Relaxed structures from a DFT study of interstitial H at the coherent twin boundary on (111) in SiC (F-43m)

They can include metastable forms and reference structures, such as a clean host or a free molecule. Learned potentials proposed many of the starting structures, and made any amorphous part.

A guest at one site (C168HSi168, charge +1), relaxed in r2SCAN:
337
Lattice="9.2414 -5.3355 0 0 10.671 0 0 0 35.2273" pbc="T T T"
C 7.687 -2.669 1.871
C 3.072 -0.005 1.873
C 6.152 -0.004 1.877
C 9.232 -0.005 1.875
C 1.531 2.665 1.873
C 4.613 2.664 1.876
C 7.692 2.663 1.876
C 3.072 5.332 1.877
C 6.151 5.331 1.876
C 9.231 5.331 1.872
C 1.531 7.993 1.871
C 4.611 7.999 1.875
Si 9.224 -3.556 2.473
Si 4.614 -0.895 2.495
Si 7.692 -0.892 2.498
Si 3.074 1.776 2.48
Si 6.152 1.773 2.498
Si 9.231 1.772 2.496
Si 1.531 4.445 2.495
Si 4.611 4.443 2.498
Si 7.689 4.44 2.495
Si 3.073 7.109 2.498
Si 6.149 7.11 2.496
Si 1.531 9.768 2.473
C 9.212 -3.554 4.379
C 4.614 -0.896 4.391
C 7.694 -0.894 4.394
C 3.06 1.768 4.389
C 6.149 1.774 4.394
C 9.232 1.772 4.39
C 1.531 4.445 4.391
C 4.61 4.44 4.394
C 7.69 4.441 4.39
C 3.072 7.112 4.394
C 6.149 7.111 4.39
C 1.528 9.757 4.379
Si 1.483 0.857 4.861
Si 6.156 -1.784 5.02
Si 9.235 -1.771 5.02
Si 4.62 0.875 5.016
Si 7.693 0.885 5.019
Si 9.222 3.542 5.011
Si 3.067 3.565 5.016
Si 6.15 3.552 5.02
Si 1.532 6.225 5.02
Si 4.612 6.221 5.019
Si 7.678 6.217 5.011
Si 3.083 8.885 5.02
H 2.376 1.375 6.302
C 7.711 -4.44 6.899
C 6.161 -1.778 6.909
C 9.235 -1.771 6.912
C 1.59 0.919 6.94
C 4.615 0.884 6.914
C 7.701 0.896 6.907
C 3.072 3.556 6.915
C 6.158 3.557 6.908
C 1.54 6.226 6.909
C 4.626 6.223 6.907
C 0.009 8.9 6.899
C 3.082 8.885 6.912
Si 7.697 -2.661 7.549
Si 6.169 0.001 7.549
Si 9.238 0.013 7.55
Si 7.699 2.672 7.546
Si 3.085 5.343 7.549
Si 6.162 5.333 7.546
Si 9.218 5.324 7.53
Si 1.543 7.998 7.549
Si 4.629 7.996 7.549
Si 3.135 -0.053 7.608
Si 1.52 2.744 7.609
Si 4.623 2.67 7.557
C 4.625 -2.666 9.438
C 7.705 -2.662 9.436
C 0.019 0.012 9.411
C 6.166 0.005 9.437
C 4.624 2.671 9.442
C 7.707 2.675 9.433
C 0.003 5.34 9.438
C 3.086 5.339 9.437
C 6.169 5.339 9.433
C 1.546 8.005 9.436
C 3.092 -0.004 9.464
C 1.542 2.681 9.464
Si 7.707 -4.439 10.063
Si 6.164 -1.774 10.072
Si 9.235 -1.767 10.084
Si 1.548 0.895 10.078
Si 4.635 0.895 10.082
Si 7.706 0.896 10.071
Si 3.092 3.568 10.082
Si 6.167 3.562 10.071
Si 1.545 6.227 10.072
Si 4.628 6.227 10.071
Si 0.008 8.895 10.063
Si 3.086 8.883 10.084
C 7.709 -4.444 11.943
C 7.705 0.895 11.95
C 6.166 3.561 11.95
C 4.626 6.227 11.95
C 0.005 8.9 11.943
C 3.085 -1.779 11.957
C 6.165 -1.775 11.95
C 1.544 0.893 11.951
C 4.627 0.893 11.957
C 0.001 3.563 11.957
C 3.086 3.562 11.957
C 1.545 6.228 11.95
Si 6.166 -3.554 12.583
Si 1.544 -0.887 12.587
Si 4.626 -0.887 12.589
Si 7.703 -0.883 12.589
Si 0.003 1.783 12.587
Si 3.086 1.783 12.588
Si 6.167 1.784 12.588
Si 1.544 4.451 12.589
Si 4.627 4.45 12.588
Si 7.706 4.45 12.583
Si 0.004 7.119 12.583
Si 3.086 7.114 12.589
C 6.166 -3.555 14.463
C 1.543 -0.886 14.465
C 4.624 -0.887 14.467
C 7.703 -0.885 14.467
C 0.003 1.781 14.465
C 3.083 1.781 14.467
C 6.165 1.782 14.467
C 1.543 4.45 14.467
C 4.625 4.449 14.467
C 7.705 4.45 14.463
C 0.004 7.119 14.463
C 3.084 7.115 14.467
Si 4.625 -2.666 15.098
Si 7.704 -2.664 15.098
Si 0.003 0.003 15.098
Si 3.084 0.002 15.099
Si 6.164 0.004 15.1
Si 1.543 2.671 15.099
Si 4.624 2.671 15.1
Si 7.705 2.671 15.098
Si 0.003 5.34 15.098
Si 3.084 5.338 15.1
Si 6.165 5.338 15.098
Si 1.544 8.006 15.098
C 4.623 -2.666 16.98
C 7.703 -2.665 16.979
C 0.002 0.002 16.979
C 3.082 0.002 16.98
C 6.163 0.003 16.981
C 1.542 2.67 16.98
C 4.623 2.67 16.98
C 7.704 2.67 16.979
C 0.002 5.338 16.98
C 3.083 5.337 16.981
C 6.164 5.338 16.979
C 1.543 8.005 16.979
Si 7.703 -4.444 17.611
Si 3.083 -1.777 17.611
Si 6.163 -1.776 17.611
Si 1.542 0.891 17.611
Si 4.622 0.891 17.612
Si 7.703 0.892 17.611
Si 0.002 3.559 17.611
Si 3.082 3.559 17.612
Si 6.163 3.559 17.611
Si 1.542 6.227 17.611
Si 4.623 6.227 17.611
Si 0.002 8.895 17.611
C 7.702 -4.445 19.494
C 3.081 -1.777 19.494
C 6.162 -1.777 19.494
C 1.541 0.891 19.494
C 4.621 0.891 19.494
C 7.702 0.891 19.494
C 0.001 3.559 19.494
C 3.081 3.558 19.494
C 6.162 3.558 19.494
C 1.541 6.226 19.494
C 4.622 6.226 19.494
C 0.001 8.894 19.494
Si 6.162 -3.556 20.124
Si 1.541 -0.888 20.123
Si 4.621 -0.888 20.124
Si 7.702 -0.888 20.123
Si 0.001 1.78 20.123
Si 3.081 1.78 20.124
Si 6.162 1.78 20.124
Si 1.541 4.448 20.124
Si 4.621 4.447 20.124
Si 7.702 4.448 20.123
Si 0.001 7.115 20.124
Si 3.081 7.115 20.123
C 6.161 -3.556 22.008
C 1.54 -0.889 22.008
C 4.62 -0.889 22.008
C 7.701 -0.889 22.008
C 0 1.779 22.008
C 3.08 1.779 22.008
C 6.16 1.779 22.008
C 1.54 4.447 22.008
C 4.62 4.447 22.008
C 7.701 4.447 22.008
C 0 7.115 22.008
C 3.08 7.115 22.008
Si 4.62 -2.667 22.636
Si 7.7 -2.667 22.636
Si -0.001 0 22.635
Si 3.08 0 22.636
Si 6.16 0 22.636
Si 1.54 2.668 22.636
Si 4.62 2.668 22.636
Si 7.7 2.668 22.636
Si -0.001 5.336 22.636
Si 3.08 5.336 22.636
Si 6.16 5.336 22.636
Si 1.54 8.004 22.636
C 7.699 -2.668 24.521
C 3.079 0 24.521
C 6.159 0 24.521
C 9.24 0 24.521
C 1.538 2.668 24.521
C 4.619 2.668 24.521
C 7.699 2.668 24.521
C 3.079 5.335 24.521
C 6.159 5.335 24.521
C 9.24 5.335 24.521
C 1.538 8.003 24.521
C 4.619 8.003 24.521
Si 6.159 -1.779 25.152
Si 9.239 -1.779 25.152
Si 1.538 0.889 25.152
Si 4.619 0.889 25.152
Si 7.699 0.889 25.152
Si 3.078 3.557 25.152
Si 6.159 3.557 25.152
Si 9.239 3.557 25.152
Si 1.538 6.224 25.152
Si 4.619 6.224 25.152
Si 7.699 6.224 25.152
Si 3.078 8.892 25.152
C 6.158 -1.78 27.045
C 9.238 -1.78 27.045
C 1.537 0.888 27.045
C 4.617 0.888 27.045
C 7.698 0.888 27.045
C 3.077 3.556 27.045
C 6.158 3.556 27.045
C 9.238 3.556 27.045
C 1.537 6.224 27.045
C 4.617 6.224 27.045
C 7.698 6.224 27.045
C 3.077 8.891 27.045
Si 7.698 -2.669 27.668
Si 3.077 -0.001 27.668
Si 6.157 -0.001 27.668
Si 9.238 -0.001 27.668
Si 1.537 2.666 27.668
Si 4.617 2.667 27.668
Si 7.698 2.667 27.668
Si 3.077 5.334 27.668
Si 6.157 5.334 27.668
Si 9.238 5.334 27.668
Si 1.537 8.002 27.668
Si 4.617 8.002 27.668
C 7.696 -2.67 29.557
C 3.076 -0.002 29.557
C 6.156 -0.002 29.557
C 9.237 -0.002 29.557
C 1.535 2.666 29.557
C 4.616 2.666 29.557
C 7.696 2.666 29.557
C 3.076 5.334 29.557
C 6.156 5.334 29.557
C 9.236 5.334 29.557
C 1.535 8.001 29.557
C 4.616 8.001 29.557
Si 9.236 -3.559 30.18
Si 4.616 -0.891 30.18
Si 7.696 -0.891 30.18
Si 3.076 1.777 30.18
Si 6.156 1.777 30.18
Si 9.236 1.776 30.18
Si 1.535 4.444 30.18
Si 4.616 4.444 30.18
Si 7.696 4.444 30.18
Si 3.075 7.112 30.18
Si 6.156 7.112 30.18
Si 1.535 9.78 30.18
C 9.235 -3.56 32.072
C 4.614 -0.892 32.072
C 7.695 -0.892 32.072
C 3.074 1.776 32.072
C 6.155 1.776 32.072
C 9.235 1.775 32.072
C 1.534 4.443 32.072
C 4.615 4.444 32.072
C 7.695 4.443 32.072
C 3.074 7.111 32.072
C 6.154 7.112 32.072
C 1.534 9.779 32.072
Si 6.154 -1.781 32.693
Si 9.235 -1.781 32.692
Si 1.534 0.886 32.692
Si 4.615 0.887 32.693
Si 7.695 0.886 32.693
Si 3.074 3.554 32.693
Si 6.155 3.554 32.693
Si 9.235 3.554 32.692
Si 1.534 6.221 32.693
Si 4.614 6.222 32.693
Si 7.694 6.222 32.692
Si 3.074 8.889 32.692
C 6.152 -1.781 34.586
C 9.233 -1.782 34.586
C 1.533 0.886 34.586
C 4.614 0.886 34.587
C 7.693 0.886 34.588
C 3.073 3.554 34.587
C 6.154 3.554 34.588
C 9.233 3.553 34.587
C 1.533 6.22 34.586
C 4.613 6.221 34.588
C 7.693 6.222 34.587
C 3.073 8.888 34.586
Si 7.691 -2.67 35.203
Si 3.074 -0.004 35.203
Si 6.154 -0.003 35.208
Si 9.233 -0.004 35.207
Si 1.532 2.665 35.203
Si 4.614 2.665 35.206
Si 7.693 2.663 35.208
Si 3.073 5.332 35.208
Si 6.152 5.332 35.208
Si 9.232 5.331 35.202
Si 1.532 7.997 35.203
Si 4.613 7.999 35.207

A guest at one site (C168HSi168, charge +1), relaxed in r2SCAN:
337
Lattice="9.2414 -5.3355 0 0 10.671 0 0 0 35.2273" pbc="T T T"
C 7.699 -2.671 1.879
C 3.079 -0.003 1.878
C 6.16 -0.004 1.879
C 9.24 -0.005 1.878
C 1.539 2.664 1.879
C 4.62 2.665 1.878
C 7.7 2.664 1.878
C 3.078 5.332 1.879
C 6.159 5.332 1.878
C 9.24 5.332 1.878
C 1.538 7.999 1.878
C 4.618 8 1.878
Si 9.24 -3.56 2.498
Si 4.619 -0.893 2.499
Si 7.7 -0.893 2.5
Si 3.08 1.776 2.497
Si 6.16 1.775 2.499
Si 9.24 1.773 2.496
Si 1.538 4.442 2.5
Si 4.619 4.443 2.499
Si 7.699 4.442 2.496
Si 3.078 7.11 2.499
Si 6.158 7.111 2.498
Si 1.539 9.778 2.496
C 9.24 -3.561 4.394
C 4.619 -0.893 4.395
C 7.7 -0.894 4.397
C 3.081 1.776 4.393
C 6.16 1.775 4.394
C 9.24 1.771 4.39
C 1.538 4.442 4.397
C 4.619 4.443 4.395
C 7.699 4.442 4.391
C 3.078 7.11 4.394
C 6.157 7.111 4.393
C 1.539 9.777 4.391
Si 6.159 -1.782 5.014
Si 9.24 -1.783 5.016
Si 1.543 0.886 5.004
Si 4.621 0.886 5.013
Si 7.7 0.885 5.014
Si 9.24 3.547 4.999
Si 3.079 3.554 5.014
Si 6.158 3.552 5.012
Si 1.539 6.221 5.014
Si 4.617 6.221 5.013
Si 7.695 6.222 5.004
Si 3.08 8.888 5.012
C 6.158 -1.783 6.911
C 9.24 -1.785 6.916
C 1.542 0.881 6.904
C 4.621 0.886 6.908
C 7.7 0.886 6.91
C 9.24 3.539 6.895
C 3.08 3.553 6.911
C 6.159 3.552 6.909
C 1.538 6.222 6.91
C 4.617 6.221 6.908
C 7.696 6.217 6.904
C 3.079 8.888 6.909
Si 7.694 -2.671 7.532
Si 3.087 -0.006 7.529
Si 6.162 -0.002 7.536
Si 9.24 -0.003 7.538
Si 1.544 2.664 7.532
Si 4.619 2.663 7.537
Si 7.697 2.663 7.532
Si 3.076 5.333 7.536
Si 6.151 5.329 7.529
Si 9.24 5.309 7.456
Si 1.541 7.999 7.532
Si 4.619 7.999 7.537
H 9.24 -4.192 9.31
C 9.24 -5.298 9.39
C 7.694 -2.681 9.442
C 3.111 -0.013 9.431
C 6.171 0.005 9.434
C 9.24 -0.002 9.435
C 1.544 2.654 9.442
C 4.618 2.666 9.435
C 7.708 2.69 9.434
C 3.067 5.34 9.434
C 6.127 5.322 9.431
C 1.531 8.025 9.434
C 4.62 8.001 9.435
Si 6.154 -1.77 10.069
Si 9.24 -1.772 10.077
Si 1.665 0.898 10.113
Si 4.642 0.892 10.069
Si 7.707 0.893 10.067
Si 6.15 3.55 10.071
Si 9.24 3.541 10.09
Si 3.084 3.565 10.069
Si 1.531 6.229 10.067
Si 4.596 6.228 10.069
Si 7.573 6.234 10.113
Si 3.088 8.885 10.071
C 7.701 0.894 11.95
C 1.537 6.23 11.95
C 3.081 -1.778 11.952
C 6.159 -1.775 11.951
C 9.24 -1.777 11.953
C 1.546 0.887 11.961
C 4.623 0.891 11.951
C 3.079 3.56 11.951
C 6.158 3.558 11.952
C 9.24 3.573 11.951
C 4.616 6.227 11.951
C 7.692 6.222 11.961
Si 9.24 -3.55 12.586
Si 6.146 -3.549 12.597
Si 1.547 -0.893 12.596
Si 4.62 -0.886 12.589
Si 7.699 -0.885 12.588
Si 3.092 1.787 12.597
Si 6.161 1.78 12.59
Si 9.24 1.779 12.587
Si 4.618 4.449 12.589
Si 7.691 4.443 12.596
Si 1.539 4.451 12.588
Si 3.077 7.115 12.59
C 6.158 -3.555 14.47
C 9.24 -3.557 14.463
C 1.539 -0.888 14.47
C 4.619 -0.887 14.468
C 7.7 -0.887 14.466
C 3.08 1.781 14.47
C 6.16 1.78 14.468
C 9.24 1.784 14.465
C 1.538 4.449 14.466
C 4.619 4.448 14.468
C 7.699 4.448 14.47
C 3.078 7.116 14.468
Si 9.24 -5.334 15.103
Si 4.617 -2.665 15.105
Si 7.7 -2.665 15.102
Si 3.081 0.002 15.105
Si 6.16 0.002 15.103
Si 9.24 0.003 15.101
Si 1.539 2.671 15.102
Si 4.621 2.671 15.105
Si 7.699 2.669 15.105
Si 3.079 5.337 15.103
Si 6.158 5.337 15.105
Si 1.539 8.004 15.105
C 9.24 -5.334 16.982
C 4.619 -2.666 16.983
C 7.7 -2.666 16.981
C 3.079 0.002 16.983
C 6.159 0.001 16.982
C 9.24 0.002 16.981
C 1.538 2.669 16.981
C 4.619 2.669 16.983
C 7.7 2.669 16.983
C 3.079 5.337 16.982
C 6.159 5.337 16.983
C 1.538 8.005 16.983
Si 7.7 -4.445 17.616
Si 3.079 -1.777 17.617
Si 6.159 -1.777 17.616
Si 9.24 -1.777 17.615
Si 1.539 0.891 17.616
Si 4.619 0.891 17.617
Si 7.7 0.891 17.616
Si 3.079 3.558 17.616
Si 6.159 3.558 17.617
Si 9.24 3.558 17.616
Si 1.539 6.226 17.616
Si 4.619 6.226 17.617
C 7.7 -4.445 19.496
C 3.079 -1.778 19.497
C 6.16 -1.778 19.496
C 9.24 -1.777 19.496
C 1.539 0.89 19.496
C 4.619 0.89 19.497
C 7.7 0.89 19.497
C 3.079 3.558 19.496
C 6.159 3.558 19.497
C 9.24 3.558 19.497
C 1.538 6.226 19.497
C 4.619 6.226 19.497
Si 6.159 -3.556 20.129
Si 9.24 -3.556 20.128
Si 1.539 -0.888 20.129
Si 4.619 -0.889 20.129
Si 7.7 -0.888 20.128
Si 3.079 1.779 20.129
Si 6.159 1.779 20.129
Si 9.24 1.779 20.129
Si 1.538 4.447 20.128
Si 4.619 4.447 20.129
Si 7.7 4.447 20.129
Si 3.079 7.115 20.129
C 6.159 -3.557 22.011
C 9.24 -3.557 22.011
C 1.539 -0.889 22.011
C 4.619 -0.889 22.011
C 7.7 -0.889 22.011
C 3.079 1.779 22.011
C 6.159 1.779 22.011
C 9.24 1.779 22.011
C 1.539 4.446 22.011
C 4.619 4.446 22.011
C 7.7 4.447 22.011
C 3.079 7.114 22.011
Si 9.24 -5.335 22.641
Si 4.619 -2.668 22.641
Si 7.7 -2.668 22.641
Si 3.079 0 22.641
Si 6.159 0 22.641
Si 9.24 0 22.641
Si 1.539 2.668 22.641
Si 4.619 2.668 22.641
Si 7.7 2.668 22.641
Si 3.079 5.336 22.641
Si 6.159 5.336 22.641
Si 1.539 8.003 22.641
C 7.7 -2.668 24.524
C 3.079 0 24.524
C 6.159 0 24.524
C 9.24 0 24.524
C 1.539 2.667 24.524
C 4.619 2.667 24.524
C 7.7 2.667 24.524
C 3.079 5.335 24.524
C 6.159 5.335 24.524
C 9.24 5.335 24.524
C 1.539 8.003 24.524
C 4.619 8.003 24.524
Si 6.159 -1.779 25.158
Si 9.24 -1.779 25.158
Si 1.539 0.889 25.158
Si 4.619 0.889 25.158
Si 7.7 0.889 25.158
Si 3.079 3.557 25.158
Si 6.159 3.557 25.158
Si 9.24 3.557 25.158
Si 1.539 6.224 25.158
Si 4.619 6.224 25.158
Si 7.699 6.224 25.158
Si 3.079 8.892 25.158
C 6.159 -1.78 27.049
C 9.24 -1.78 27.049
C 1.539 0.888 27.049
C 4.619 0.888 27.049
C 7.7 0.888 27.049
C 3.079 3.556 27.049
C 6.159 3.556 27.049
C 9.24 3.556 27.049
C 1.539 6.224 27.049
C 4.619 6.224 27.049
C 7.699 6.224 27.049
C 3.079 8.892 27.049
Si 7.7 -2.669 27.674
Si 3.079 -0.001 27.674
Si 6.159 -0.001 27.674
Si 9.24 -0.001 27.674
Si 1.539 2.667 27.674
Si 4.619 2.667 27.674
Si 7.7 2.667 27.674
Si 3.079 5.334 27.674
Si 6.159 5.334 27.674
Si 9.24 5.334 27.674
Si 1.539 8.002 27.674
Si 4.619 8.002 27.674
C 7.699 -2.669 29.561
C 3.079 -0.002 29.561
C 6.159 -0.002 29.561
C 9.24 -0.002 29.561
C 1.539 2.666 29.561
C 4.619 2.666 29.561
C 7.7 2.666 29.561
C 3.079 5.334 29.561
C 6.159 5.334 29.561
C 9.24 5.334 29.561
C 1.539 8.002 29.561
C 4.619 8.002 29.561
Si 9.24 -3.559 30.186
Si 4.619 -0.891 30.186
Si 7.7 -0.891 30.186
Si 3.079 1.777 30.186
Si 6.159 1.777 30.186
Si 9.24 1.777 30.186
Si 1.539 4.444 30.186
Si 4.619 4.445 30.186
Si 7.7 4.445 30.186
Si 3.079 7.112 30.186
Si 6.159 7.112 30.186
Si 1.539 9.78 30.186
C 9.24 -3.559 32.076
C 4.619 -0.892 32.076
C 7.7 -0.892 32.076
C 3.079 1.776 32.076
C 6.159 1.776 32.076
C 9.24 1.776 32.076
C 1.539 4.444 32.076
C 4.619 4.444 32.076
C 7.7 4.444 32.076
C 3.079 7.112 32.076
C 6.159 7.112 32.076
C 1.539 9.78 32.076
Si 6.159 -1.781 32.699
Si 9.24 -1.781 32.699
Si 1.539 0.887 32.699
Si 4.619 0.887 32.699
Si 7.7 0.887 32.699
Si 3.079 3.555 32.699
Si 6.159 3.555 32.699
Si 9.24 3.555 32.699
Si 1.539 6.222 32.699
Si 4.619 6.222 32.699
Si 7.699 6.222 32.699
Si 3.079 8.89 32.699
C 6.159 -1.781 34.591
C 9.24 -1.782 34.591
C 1.539 0.886 34.591
C 4.619 0.886 34.591
C 7.7 0.886 34.591
C 3.079 3.554 34.591
C 6.159 3.554 34.591
C 9.24 3.554 34.591
C 1.538 6.222 34.591
C 4.619 6.222 34.591
C 7.699 6.222 34.591
C 3.079 8.89 34.591
Si 7.699 -2.671 35.212
Si 3.079 -0.003 35.212
Si 6.16 -0.003 35.213
Si 9.24 -0.004 35.212
Si 1.539 2.665 35.212
Si 4.619 2.665 35.212
Si 7.699 2.665 35.212
Si 3.079 5.332 35.213
Si 6.159 5.333 35.212
Si 9.24 5.333 35.212
Si 1.539 8 35.212
Si 4.619 8 35.212
